Relaxed structures from a DFT study of vanadium on W's site in free-standing monolayer WSSe (Janus 2H)

They can include metastable forms and reference structures, such as a clean host or a free molecule. Learned potentials proposed many of the starting structures, and made any amorphous part.

A slab (S36Se36VW35, charge -1), relaxed in r2SCAN+rVV10:
108
Lattice="19.4011 0 0 -9.7005 16.8018 0 0 0 19" pbc="T T F"
Se 0.001 1.828 7.912
Se 3.231 1.863 7.887
Se 6.466 1.864 7.887
Se 9.701 1.866 7.887
Se 12.937 1.865 7.888
Se 16.172 1.864 7.888
Se -1.613 4.661 7.884
Se 1.613 4.661 7.884
Se 4.848 4.665 7.886
Se 8.083 4.666 7.887
Se 11.318 4.666 7.888
Se 14.553 4.666 7.887
Se -3.232 7.466 7.885
Se 0 7.465 7.885
Se 3.232 7.465 7.885
Se 6.466 7.468 7.887
Se 9.7 7.468 7.887
Se 12.934 7.468 7.887
Se -4.851 10.269 7.885
Se -1.616 10.267 7.884
Se 1.617 10.267 7.885
Se 4.851 10.269 7.885
Se 8.083 10.271 7.887
Se 11.317 10.271 7.887
Se -6.469 13.074 7.884
Se -3.234 13.068 7.885
Se 0.001 13.068 7.885
Se 3.236 13.069 7.886
Se 6.47 13.074 7.885
Se 9.701 13.074 7.886
Se -8.116 15.887 7.912
Se -4.856 15.867 7.883
Se -1.617 15.867 7.885
Se 1.619 15.868 7.886
Se 4.858 15.868 7.885
Se 8.118 15.888 7.914
V 0.002 0 9.574
W 3.236 -0.001 9.584
W 16.167 -0.001 9.585
W -1.615 2.801 9.584
W 1.619 2.8 9.584
W 4.85 2.798 9.583
W 8.084 2.799 9.584
W 11.318 2.799 9.584
W 14.553 2.799 9.584
W -3.23 5.6 9.583
W 0 5.6 9.583
W 3.23 5.599 9.582
W 6.465 5.6 9.583
W 9.7 5.601 9.584
W 12.936 5.601 9.584
W -4.849 8.402 9.582
W -1.616 8.401 9.582
W 1.616 8.401 9.582
W 4.848 8.402 9.583
W 8.083 8.402 9.584
W 11.318 8.402 9.583
W -6.465 11.204 9.582
W -3.232 11.201 9.582
W 0.001 11.201 9.582
W 3.233 11.201 9.583
W 6.465 11.204 9.583
W 9.7 11.204 9.583
W -8.083 14 9.584
W -4.849 14.001 9.583
W -1.615 14 9.582
W 1.617 14 9.583
W 4.851 14.002 9.584
W 8.085 14 9.585
W -3.234 16.798 9.583
W 0.001 16.8 9.583
W 3.236 16.798 9.584
S 0.002 1.827 11.077
S 3.232 1.864 11.112
S 6.466 1.864 11.112
S 9.701 1.865 11.113
S 12.936 1.864 11.113
S 16.172 1.865 11.113
S -1.613 4.666 11.115
S 1.614 4.665 11.115
S 4.847 4.666 11.112
S 8.083 4.666 11.113
S 11.318 4.667 11.113
S 14.553 4.667 11.113
S -3.232 7.468 11.112
S 0 7.468 11.112
S 3.232 7.466 11.112
S 6.465 7.468 11.112
S 9.7 7.469 11.113
S 12.935 7.469 11.112
S -4.849 10.269 11.112
S -1.616 10.267 11.112
S 1.616 10.267 11.112
S 4.849 10.268 11.113
S 8.082 10.27 11.112
S 11.318 10.271 11.111
S -6.466 13.071 11.115
S -3.232 13.067 11.112
S 0.001 13.066 11.112
S 3.233 13.067 11.113
S 6.467 13.071 11.115
S 9.701 13.072 11.114
S -8.116 15.887 11.077
S -4.852 15.866 11.115
S -1.617 15.866 11.113
S 1.618 15.866 11.113
S 4.854 15.866 11.117
S 8.12 15.888 11.077

A slab (S36Se36VW35, charge -1), relaxed in HSE06:
108
Lattice="19.3317 0 0 -9.6658 16.7417 0 0 0 19" pbc="T T F"
Se 0.001 1.816 7.917
Se 3.219 1.857 7.892
Se 6.442 1.858 7.893
Se 9.666 1.86 7.892
Se 12.89 1.859 7.89
Se 16.114 1.859 7.889
Se -1.607 4.643 7.888
Se 1.607 4.642 7.889
Se 4.83 4.648 7.892
Se 14.501 4.65 7.891
Se 8.053 4.65 7.893
Se 11.277 4.651 7.893
Se -3.222 7.439 7.891
Se 0 7.438 7.89
Se 3.22 7.438 7.891
Se 6.443 7.441 7.892
Se 9.665 7.442 7.893
Se 12.887 7.442 7.892
Se -4.834 10.233 7.891
Se -1.611 10.231 7.89
Se 1.611 10.23 7.89
Se 4.834 10.233 7.89
Se 8.055 10.234 7.893
Se 11.276 10.234 7.893
Se -6.448 13.028 7.891
Se -3.224 13.022 7.892
Se 0 13.021 7.89
Se 3.225 13.022 7.89
Se 6.449 13.029 7.889
Se 9.667 13.026 7.891
Se -8.091 15.833 7.919
Se -4.841 15.812 7.891
Se -1.613 15.811 7.891
Se 1.613 15.811 7.89
Se 4.842 15.812 7.888
Se 8.095 15.833 7.917
V 0.001 0 9.571
W 3.221 0.001 9.585
W 16.112 0.001 9.581
W -1.61 2.788 9.582
W 1.612 2.787 9.583
W 4.832 2.789 9.585
W 8.055 2.789 9.585
W 11.278 2.789 9.583
W 14.501 2.79 9.582
W -3.219 5.58 9.582
W -0.001 5.579 9.583
W 3.217 5.579 9.583
W 6.442 5.58 9.585
W 9.665 5.581 9.585
W 12.889 5.581 9.584
W -4.832 8.372 9.583
W -1.611 8.371 9.582
W 1.61 8.371 9.582
W 4.831 8.372 9.583
W 8.053 8.372 9.585
W 11.277 8.372 9.585
W -6.443 11.165 9.584
W -3.221 11.161 9.583
W 0 11.161 9.582
W 3.222 11.161 9.582
W 6.442 11.165 9.583
W 9.665 11.164 9.585
W -8.056 13.952 9.585
W -4.834 13.952 9.585
W -1.61 13.95 9.583
W 1.612 13.951 9.582
W 4.835 13.953 9.582
W 8.058 13.953 9.583
W -3.224 16.739 9.584
W 0.001 16.74 9.583
W 3.225 16.739 9.581
S 0 1.813 11.069
S 3.219 1.858 11.111
S 6.443 1.858 11.11
S 9.667 1.858 11.109
S 12.891 1.858 11.107
S 16.114 1.858 11.107
S -1.608 4.646 11.11
S 1.607 4.646 11.11
S 4.829 4.65 11.109
S 8.054 4.65 11.11
S 11.278 4.65 11.109
S 14.502 4.65 11.108
S -3.22 7.44 11.108
S 0 7.44 11.108
S 3.219 7.44 11.108
S 6.441 7.442 11.109
S 9.665 7.442 11.11
S 12.889 7.442 11.109
S -4.832 10.232 11.109
S -1.61 10.231 11.108
S 1.611 10.231 11.108
S 4.832 10.233 11.108
S 8.053 10.234 11.109
S 11.277 10.234 11.11
S -6.445 13.026 11.112
S -3.221 13.021 11.109
S 0.001 13.02 11.108
S 3.223 13.022 11.107
S 6.446 13.027 11.11
S 9.666 13.026 11.111
S -8.095 15.835 11.072
S -4.837 15.81 11.112
S -1.611 15.81 11.109
S 1.613 15.81 11.108
S 4.839 15.811 11.109
S 8.096 15.836 11.068

A slab (S36Se36VW35, charge -2, net moment 1 μB), relaxed in r2SCAN+rVV10:
108
Lattice="19.4011 0 0 -9.7005 16.8018 0 0 0 19" pbc="T T F"
Se 0 1.833 7.917
Se 3.23 1.865 7.887
Se 6.465 1.865 7.89
Se 9.701 1.866 7.887
Se 12.937 1.865 7.889
Se 16.172 1.865 7.887
Se -1.612 4.663 7.886
Se 1.613 4.663 7.886
Se 4.848 4.666 7.89
Se 8.083 4.667 7.889
Se 11.319 4.667 7.889
Se 14.554 4.666 7.89
Se -3.231 7.467 7.888
Se 0 7.467 7.886
Se 3.232 7.467 7.888
Se 6.466 7.468 7.887
Se 9.701 7.469 7.889
Se 12.936 7.468 7.887
Se -4.849 10.27 7.888
Se -1.616 10.268 7.886
Se 1.617 10.268 7.886
Se 4.85 10.27 7.888
Se 8.084 10.271 7.89
Se 11.318 10.271 7.89
Se -6.468 13.074 7.886
Se -3.234 13.069 7.886
Se 0 13.068 7.886
Se 3.235 13.069 7.886
Se 6.469 13.074 7.886
Se 9.701 13.073 7.887
Se -8.113 15.885 7.917
Se -4.856 15.867 7.886
Se -1.618 15.867 7.888
Se 1.618 15.867 7.888
Se 4.857 15.867 7.886
Se 8.114 15.885 7.917
V 0 0.001 9.584
W 3.243 0.005 9.585
W 9.701 0 9.583
W 16.159 0.005 9.585
W 1.626 2.806 9.585
W 4.846 2.798 9.584
W 8.086 2.798 9.583
W 11.316 2.798 9.583
W 14.556 2.798 9.584
W 17.776 2.806 9.585
W -3.227 5.602 9.582
W 0 5.604 9.584
W 3.228 5.602 9.583
W 6.466 5.604 9.583
W 9.701 5.601 9.584
W 12.936 5.604 9.583
W -4.85 8.401 9.584
W -1.613 8.402 9.582
W 1.614 8.402 9.582
W 4.851 8.401 9.584
W 8.081 8.401 9.583
W 11.321 8.401 9.583
W -6.462 11.206 9.583
W -3.23 11.204 9.582
W 0 11.202 9.583
W 3.231 11.204 9.582
W 6.463 11.206 9.582
W 9.701 11.208 9.584
W -4.847 14 9.584
W -1.617 13.998 9.582
W 1.618 13.998 9.582
W 4.848 14 9.584
W 8.084 13.991 9.585
W 11.318 13.991 9.585
W -3.235 16.796 9.583
W 3.236 16.796 9.582
S 0 1.84 11.077
S 3.232 1.866 11.114
S 6.467 1.864 11.109
S 9.701 1.866 11.111
S 12.935 1.864 11.108
S 16.17 1.866 11.114
S -1.614 4.669 11.114
S 1.614 4.669 11.114
S 4.848 4.669 11.108
S 8.082 4.666 11.109
S 11.32 4.666 11.109
S 14.554 4.668 11.108
S -3.23 7.469 11.11
S 0 7.471 11.112
S 3.231 7.469 11.11
S 6.466 7.469 11.111
S 9.701 7.47 11.109
S 12.936 7.468 11.111
S -4.847 10.27 11.11
S -1.616 10.268 11.11
S 1.617 10.268 11.11
S 4.848 10.27 11.109
S 8.082 10.27 11.108
S 11.32 10.27 11.108
S -6.463 13.07 11.114
S -3.231 13.067 11.112
S 0 13.068 11.11
S 3.231 13.067 11.111
S 6.464 13.07 11.114
S 9.701 13.07 11.114
S -8.107 15.882 11.077
S -4.849 15.865 11.114
S -1.617 15.865 11.109
S 1.617 15.865 11.109
S 4.85 15.865 11.114
S 8.108 15.882 11.077

A slab (S36Se36VW35, charge +1, net moment 2 μB), relaxed in rev-vdW-DF2:
108
Lattice="19.4273 0 0 -9.7137 16.8245 0 0 0 19" pbc="T T F"
Se -0.001 1.838 7.917
Se 3.24 1.87 7.877
Se 6.477 1.869 7.87
Se 9.713 1.871 7.866
Se 12.955 1.87 7.873
Se 16.197 1.862 7.888
Se -1.615 4.676 7.872
Se 1.619 4.669 7.876
Se 4.857 4.675 7.87
Se 8.097 4.675 7.866
Se 11.334 4.673 7.868
Se 14.57 4.672 7.872
Se -3.238 7.476 7.867
Se 0 7.479 7.865
Se 3.239 7.478 7.863
Se 6.477 7.476 7.866
Se 9.713 7.479 7.868
Se 12.952 7.478 7.865
Se -4.859 10.282 7.867
Se -1.619 10.282 7.861
Se 1.619 10.28 7.862
Se 4.856 10.281 7.866
Se 8.098 10.284 7.873
Se 11.33 10.283 7.872
Se -6.471 13.088 7.87
Se -3.237 13.085 7.865
Se -0.002 13.086 7.862
Se 3.237 13.085 7.866
Se 6.471 13.083 7.87
Se 9.712 13.097 7.889
Se -8.122 15.904 7.918
Se -4.861 15.892 7.875
Se -1.618 15.891 7.862
Se 1.618 15.89 7.865
Se 4.852 15.886 7.87
Se 8.122 15.905 7.933
V 0.025 0.013 9.609
W 3.239 0.008 9.598
W 9.714 0 9.581
W 12.945 0 9.585
W -1.621 2.825 9.602
W 1.626 2.801 9.598
W 4.861 2.807 9.588
W 8.095 2.807 9.583
W 11.331 2.802 9.584
W 14.577 2.804 9.592
W 0.003 5.616 9.586
W 3.239 5.616 9.585
W 6.478 5.607 9.583
W 9.715 5.609 9.583
W 12.95 5.612 9.584
W 16.187 5.607 9.585
W -4.856 8.413 9.582
W -1.619 8.416 9.58
W 1.62 8.411 9.58
W 4.857 8.412 9.581
W 8.092 8.412 9.584
W 11.335 8.41 9.584
W -3.234 11.214 9.58
W 0.001 11.217 9.577
W 3.234 11.215 9.58
W 6.473 11.211 9.586
W 9.716 11.222 9.592
W 12.949 11.216 9.585
W -8.076 14.008 9.602
W -4.85 14.02 9.586
W -1.619 14.022 9.579
W 1.615 14.018 9.58
W 4.855 14.019 9.586
W 8.068 14.007 9.604
W -3.23 16.821 9.584
W 6.452 16.81 9.604
S -0.001 1.85 11.099
S 3.25 1.876 11.139
S 6.482 1.867 11.126
S 9.712 1.869 11.125
S 12.948 1.87 11.128
S 16.19 1.867 11.136
S -1.616 4.692 11.134
S 1.622 4.681 11.128
S 4.858 4.68 11.127
S 8.098 4.675 11.126
S 11.332 4.672 11.125
S 14.567 4.679 11.129
S -3.237 7.481 11.124
S 0 7.487 11.125
S 3.239 7.483 11.127
S 6.475 7.476 11.125
S 9.713 7.478 11.126
S 12.954 7.479 11.127
S -4.854 10.281 11.124
S -1.616 10.284 11.123
S 1.616 10.28 11.122
S 4.85 10.279 11.125
S 8.093 10.278 11.129
S 11.335 10.276 11.129
S -6.457 13.079 11.134
S -3.231 13.081 11.124
S -0.003 13.085 11.122
S 3.231 13.082 11.124
S 6.456 13.071 11.138
S 9.713 13.089 11.136
S -8.112 15.898 11.099
S -4.848 15.889 11.128
S -1.613 15.888 11.126
S 1.613 15.885 11.125
S 4.835 15.88 11.137
S 8.115 15.901 11.091

A slab (S36Se36VW35, net moment 1 μB), relaxed in rev-vdW-DF2:
108
Lattice="19.4273 0 0 -9.7137 16.8245 0 0 0 19" pbc="T T F"
Se 0.001 1.834 7.914
Se 3.237 1.871 7.869
Se 6.476 1.869 7.868
Se 9.713 1.869 7.868
Se 12.956 1.869 7.872
Se 16.203 1.862 7.887
Se -1.614 4.678 7.864
Se 1.619 4.67 7.871
Se 4.855 4.673 7.871
Se 8.095 4.674 7.868
Se 11.334 4.672 7.87
Se 14.573 4.67 7.872
Se -3.237 7.477 7.869
Se 0.001 7.479 7.868
Se 3.238 7.479 7.866
Se 6.476 7.477 7.868
Se 9.713 7.477 7.868
Se 12.952 7.478 7.868
Se -4.858 10.283 7.866
Se -1.62 10.283 7.865
Se 1.619 10.282 7.867
Se 4.856 10.281 7.865
Se 8.094 10.283 7.87
Se 11.333 10.281 7.867
Se -6.481 13.092 7.87
Se -3.239 13.086 7.865
Se -0.001 13.086 7.865
Se 3.238 13.085 7.868
Se 6.479 13.088 7.87
Se 9.712 13.086 7.869
Se -8.126 15.908 7.893
Se -4.865 15.891 7.871
Se -1.621 15.891 7.866
Se 1.619 15.89 7.869
Se 4.855 15.884 7.864
Se 8.126 15.907 7.913
W 3.234 0.01 9.587
W 6.475 -0.001 9.582
W 9.713 -0.001 9.582
W 12.954 0 9.584
W -1.611 2.834 9.596
W 1.623 2.805 9.59
W 4.859 2.802 9.585
W 8.095 2.805 9.583
W 11.332 2.801 9.584
W 14.577 2.8 9.589
W -3.237 5.606 9.584
W 0.001 5.61 9.584
W 3.237 5.615 9.584
W 6.476 5.608 9.583
W 9.714 5.608 9.583
W 12.954 5.61 9.584
W -4.857 8.413 9.582
W -1.618 8.417 9.582
W 1.62 8.413 9.582
W 4.856 8.413 9.582
W 8.095 8.413 9.583
W 11.332 8.411 9.583
W -6.475 11.218 9.582
W -3.239 11.217 9.581
W 0 11.217 9.581
W 3.238 11.216 9.582
W 6.469 11.214 9.583
W 9.717 11.216 9.584
W -4.854 14.019 9.583
W -1.62 14.021 9.581
W 1.616 14.017 9.582
W 4.857 14.019 9.584
W 8.097 14.016 9.589
W 11.322 14.019 9.586
V -9.681 16.806 9.588
W 6.454 16.803 9.595
S 0 1.837 11.089
S 3.242 1.871 11.132
S 6.478 1.868 11.125
S 9.712 1.868 11.125
S 12.951 1.869 11.127
S 16.2 1.863 11.125
S -1.615 4.69 11.136
S 1.621 4.678 11.129
S 4.856 4.675 11.124
S 8.095 4.674 11.125
S 11.334 4.672 11.124
S 14.571 4.674 11.127
S -3.236 7.48 11.123
S 0 7.482 11.124
S 3.238 7.482 11.127
S 6.476 7.478 11.124
S 9.713 7.477 11.125
S 12.952 7.48 11.125
S -4.857 10.283 11.124
S -1.619 10.285 11.124
S 1.619 10.282 11.123
S 4.854 10.28 11.126
S 8.093 10.282 11.123
S 11.335 10.28 11.125
S -6.476 13.089 11.123
S -3.236 13.085 11.124
S -0.003 13.084 11.124
S 3.235 13.084 11.124
S 6.474 13.082 11.128
S 9.714 13.081 11.131
S -8.12 15.904 11.099
S -4.86 15.888 11.124
S -1.62 15.889 11.124
S 1.618 15.887 11.123
S 4.845 15.878 11.135
S 8.123 15.906 11.088

A slab (S36Se36VW35, charge -1), relaxed in rev-vdW-DF2:
108
Lattice="19.4273 0 0 -9.7137 16.8245 0 0 0 19" pbc="T T F"
Se 0.001 1.831 7.897
Se 3.234 1.866 7.872
Se 6.474 1.867 7.872
Se 9.714 1.869 7.873
Se 12.954 1.868 7.873
Se 16.194 1.867 7.874
Se -1.616 4.668 7.87
Se 1.615 4.668 7.87
Se 4.854 4.672 7.872
Se 8.094 4.673 7.873
Se 11.333 4.673 7.873
Se 14.573 4.672 7.873
Se -3.237 7.476 7.871
Se -0.001 7.476 7.871
Se 3.236 7.476 7.871
Se 6.475 7.478 7.872
Se 9.713 7.479 7.873
Se 12.951 7.478 7.872
Se -4.858 10.284 7.87
Se -1.619 10.281 7.87
Se 1.619 10.281 7.87
Se 4.857 10.283 7.871
Se 8.094 10.285 7.873
Se 11.332 10.285 7.873
Se -6.478 13.092 7.87
Se -3.239 13.087 7.871
Se 0.001 13.086 7.87
Se 3.24 13.087 7.872
Se 6.479 13.093 7.871
Se 9.714 13.092 7.872
Se -8.127 15.909 7.897
Se -4.863 15.889 7.869
Se -1.62 15.889 7.871
Se 1.621 15.89 7.872
Se 4.864 15.89 7.871
Se 8.129 15.91 7.899
V 0.001 0 9.577
W 3.24 -0.001 9.586
W 9.714 -0.002 9.586
W 16.189 0 9.588
W -1.618 2.805 9.587
W 1.62 2.804 9.586
W 4.856 2.803 9.586
W 8.094 2.803 9.586
W 11.333 2.803 9.587
W 14.573 2.804 9.587
W -3.235 5.609 9.586
W 0 5.608 9.586
W 3.234 5.607 9.585
W 6.474 5.608 9.586
W 9.713 5.609 9.587
W 12.953 5.609 9.586
W -4.856 8.414 9.585
W -1.619 8.413 9.585
W 1.618 8.412 9.585
W 4.854 8.413 9.585
W 8.094 8.414 9.586
W 11.332 8.414 9.586
W -6.474 11.22 9.585
W -3.237 11.216 9.584
W 0 11.216 9.584
W 3.237 11.216 9.585
W 6.473 11.22 9.586
W 9.712 11.22 9.586
W -8.094 14.02 9.586
W -4.856 14.021 9.586
W -1.618 14.019 9.585
W 1.619 14.02 9.585
W 4.857 14.021 9.587
W 8.095 14.02 9.587
W -3.239 16.821 9.585
W 3.24 16.821 9.586
S 0.001 1.83 11.091
S 3.236 1.867 11.127
S 6.475 1.867 11.126
S 9.714 1.868 11.127
S 12.953 1.867 11.127
S 16.193 1.868 11.128
S -1.616 4.673 11.129
S 1.616 4.672 11.129
S 4.854 4.673 11.126
S 8.093 4.673 11.127
S 11.333 4.674 11.127
S 14.573 4.674 11.127
S -3.237 7.478 11.126
S 0 7.478 11.126
S 3.236 7.477 11.126
S 6.474 7.479 11.126
S 9.713 7.479 11.127
S 12.953 7.479 11.126
S -4.856 10.283 11.126
S -1.618 10.282 11.126
S 1.618 10.281 11.126
S 4.855 10.283 11.127
S 8.093 10.285 11.127
S 11.333 10.285 11.126
S -6.475 13.089 11.129
S -3.237 13.085 11.126
S 0.001 13.084 11.127
S 3.237 13.085 11.127
S 6.476 13.089 11.13
S 9.714 13.09 11.128
S -8.127 15.909 11.091
S -4.859 15.887 11.129
S -1.619 15.888 11.127
S 1.62 15.888 11.127
S 4.86 15.888 11.131
S 8.13 15.91 11.091
